Relaxed surfaces of SrSn2Br6 (C2/m)

Miller indices refer to the conventional cell with roughly a = 13.9 Å, b = 4.4 Å, c = 10.6 Å, beta = 91.8°. A slab's termination, or an adsorbate's site, needn't be the most stable one. Unless it was free, the lattice is the bulk crystal's, which may come from another functional.

A (201) slab (18 Br, 6 Sn and 3 Sr atoms), relaxed in r2SCAN+rVV10:
27
Lattice="4.3376 0 0 -2.1688 12.2972 0 0 0 30.3539" pbc="T T F"
Br 2.169 7.294 7.825
Br 0 2.135 8.288
Br 0 11.414 9.007
Sn 2.169 4.198 9.161
Sr 0 8.362 9.588
Sn 0 0.456 10.515
Br 0 5.434 10.653
Br 2.169 2.491 11.331
Br 2.169 8.953 11.602
Br 0 11.682 13.19
Br 2.169 5.882 13.714
Sn 0 7.954 14.31
Br 0 2.998 14.548
Sr 0 0 15.177
Br 2.169 9.299 15.806
Sn 2.169 4.343 16.044
Br 0 6.415 16.64
Br 2.169 0.615 17.164
Br 0 3.345 18.752
Br 0 9.806 19.023
Br 2.169 6.864 19.701
Sn 2.169 11.841 19.839
Sr 2.169 3.936 20.766
Sn 0 8.099 21.193
Br 2.169 0.883 21.347
Br 2.169 10.162 22.066
Br 0 5.004 22.529

A (101) slab (18 Br, 6 Sn and 3 Sr atoms), relaxed in r2SCAN+rVV10 with the first 9 atoms held:
27
Lattice="4.3376 0 0 0 17.0011 0 0 0 26.7809" pbc="T T F"
Br 2.169 15.857 11.651
Br 0 2.6 11.779
Sn 2.169 4.381 12.792
Br 0 6.551 12.769
Sr 0 0 13.39
Br 0 10.451 14.012
Sn 2.169 12.62 13.989
Br 0 14.401 15.002
Br 2.169 1.144 15.13
Br 2.169 14.126 7.766
Br 0 9.9 7.971
Br 2.169 0.665 8.34
Sn 0 15.875 9.033
Sr 2.169 11.496 9.283
Br 2.169 5.151 10.108
Sn 0 7.392 10.139
Br 0 12.714 11.045
Br 2.169 9.037 11.187
Br 2.169 7.964 15.594
Br 0 4.287 15.736
Sn 0 9.609 16.642
Br 2.169 11.85 16.673
Sr 2.169 5.505 17.498
Sn 0 1.126 17.748
Br 2.169 16.336 18.441
Br 0 7.101 18.81
Br 2.169 2.875 19.015

A (001) slab (24 Br, 8 Sn and 4 Sr atoms), relaxed in r2SCAN+rVV10 with the first 20 atoms held:
36
Lattice="6.9999 0 0 2.6878 8.2482 0 0 0 35.5847" pbc="T T F"
Br 2.424 3.772 11.87
Br 3.768 7.896 11.87
Br 5.815 2.667 13.989
Br 7.159 6.791 13.989
Sr 0 0 14.71
Sr 1.344 4.124 14.71
Br 2.529 1.457 15.431
Br 3.873 5.581 15.431
Br 5.92 0.352 17.551
Br 7.264 4.476 17.551
Sn 4.658 3.044 17.792
Sn 6.002 7.168 17.792
Br 2.338 1.519 19.099
Br 3.682 5.643 19.099
Br 5.653 2.72 20.414
Br 6.997 6.844 20.414
Sn 3.334 1.195 21.72
Sn 4.678 5.319 21.72
Br 2.071 3.887 21.962
Br 3.415 8.011 21.962
Sn 4.738 3.08 8.036
Br 2.67 1.632 8.95
Br 3.958 5.442 8.971
Br 7.227 6.873 10.23
Br 6.073 2.539 10.27
Sn 3.657 1.283 11.647
Sn 5.341 5.553 11.577
Br 5.664 2.755 23.953
Br 6.916 6.82 24.278
Sr 6.773 0.14 24.857
Sr 8.178 4.109 24.898
Br 3.669 5.676 25.242
Br 2.374 1.474 25.414
Sn 6.024 7.056 27.019
Br 5.646 0.088 27.635
Br 7.025 4.626 27.611

A (201) slab (24 Br, 8 Sn and 4 Sr atoms), relaxed in r2SCAN+rVV10 with the first 14 atoms held:
36
Lattice="4.3376 0 0 -2.1688 12.2972 0 0 0 35.816" pbc="T T F"
Sn 0 7.956 14.336
Br 0 2.98 14.486
Sr 0 0 15.177
Br 2.169 9.317 15.868
Sn 2.169 4.341 16.018
Br 0 6.403 16.693
Br 2.169 0.524 17.192
Br 0 3.278 18.624
Br 0 9.697 19.123
Sn 2.169 11.759 19.798
Br 2.169 6.783 19.948
Sr 2.169 3.803 20.639
Br 2.169 0.822 21.33
Sn 0 8.143 21.48
Br 2.169 7.205 7.835
Br 0 2.041 8.282
Br 0 11.316 8.997
Sn 2.169 4.099 9.156
Sr 0 8.266 9.599
Sn 0 0.351 10.507
Br 0 5.337 10.659
Br 2.169 2.388 11.32
Br 2.169 8.914 11.6
Br 0 11.621 13.206
Br 2.169 5.899 13.712
Br 2.169 10.2 22.104
Br 0 4.479 22.61
Br 2.169 7.186 24.216
Br 0 1.415 24.496
Br 0 10.763 25.157
Sn 2.169 3.452 25.31
Sr 0 7.834 26.217
Sn 2.169 12.001 26.66
Br 0 4.784 26.819
Br 2.169 1.761 27.534
Br 2.169 8.895 27.981
